Relaxed surfaces of TmH2 (Fm-3m)

Miller indices refer to the conventional cell with roughly a = 5.0 Å. A slab's termination, or an adsorbate's site, needn't be the most stable one. Unless it was free, the lattice is the bulk crystal's, which may come from another functional.

A (111) slab (10 H and 5 Tm atoms), relaxed in PBEsol:
15
Lattice="3.5549 0 0 -1.7775 3.0786 0 0 0 28.3616" pbc="T T F"
H 1.777 1.026 7.555
Tm 0 0 8.468
H 0 2.052 9.077
H 0 0 10.558
Tm 0 2.052 11.268
H 1.777 1.026 12.014
H 0 2.052 13.446
Tm 1.777 1.026 14.181
H 0 0 14.915
H 1.777 1.026 16.348
Tm 0 0 17.093
H 0 2.052 17.804
H 0 0 19.284
Tm 0 2.052 19.893
H 1.777 1.026 20.807

A (110) slab (36 H and 18 Tm atoms), relaxed in PBEsol:
54
Lattice="3.5549 0 0 0 10.0548 0 0 0 31.2971" pbc="T T F"
H 1.777 1.297 7.577
H 1.777 8.76 7.583
Tm 0 0.001 7.861
H 0 3.704 9.358
H 0 6.352 9.355
H 0 1.261 9.472
Tm 1.777 2.45 9.505
Tm 1.777 7.607 9.512
H 0 8.796 9.471
H 1.777 1.269 11.239
H 1.777 3.787 11.174
Tm 0 5.026 11.152
H 1.777 6.265 11.174
H 1.777 8.792 11.241
Tm 0 0.002 11.255
H 0 1.269 13.004
Tm 1.777 2.534 12.984
H 0 3.792 12.962
H 0 6.261 12.966
Tm 1.777 7.522 12.977
H 0 8.788 13.006
Tm 0 0.005 14.761
H 1.777 1.266 14.759
H 1.777 3.772 14.766
Tm 0 5.022 14.753
H 1.777 6.279 14.76
H 1.777 8.794 14.753
H 0 1.262 16.537
Tm 1.777 2.519 16.544
H 0 3.769 16.531
H 0 6.275 16.538
Tm 1.777 7.536 16.536
H 0 8.802 16.544
Tm 0 0.019 18.32
H 1.777 1.28 18.331
H 1.777 3.749 18.335
Tm 0 5.007 18.313
H 1.777 6.272 18.293
H 1.777 8.808 18.291
Tm 1.777 7.539 20.043
H 0 1.276 20.123
Tm 1.777 2.515 20.145
H 0 3.754 20.123
H 0 6.272 20.058
H 0 8.804 20.056
Tm 0 5.091 21.792
H 1.777 6.28 21.825
H 1.777 8.8 21.826
Tm 0 9.989 21.785
H 1.777 1.189 21.942
H 1.777 3.837 21.939
Tm 1.777 7.54 23.436
H 0 6.245 23.72
H 0 8.836 23.714

A (331) slab (20 H and 10 Tm atoms), relaxed in PBEsol:
30
Lattice="3.5549 0 0 1.7775 7.7478 0 0 0 26.257" pbc="T T F"
H 1.777 1.292 7.549
Tm 3.554 0.061 8.123
H 3.554 6.571 8.118
H 3.555 4.011 8.739
Tm 1.777 2.836 9.183
H 3.555 1.654 9.413
H 1.777 6.903 9.969
Tm 3.555 5.701 10.185
H 1.777 4.509 10.509
H 1.777 2.049 11.128
Tm 3.555 0.807 11.42
H 3.555 7.309 11.706
H 3.555 4.914 12.243
Tm 1.778 3.681 12.544
H 3.555 2.454 12.839
H 1.777 7.74 13.418
Tm 3.555 6.513 13.713
H 1.778 5.28 14.014
H 1.777 2.885 14.551
Tm 3.555 1.64 14.837
H 1.777 0.397 15.129
H 3.555 5.685 15.748
Tm 1.778 4.494 16.072
H 3.555 3.291 16.288
H 3.555 0.792 16.844
Tm 3.555 7.359 17.074
H 1.777 6.184 17.518
Tm 3.555 2.386 18.134
H 1.778 3.623 18.139
H 1.778 1.155 18.708
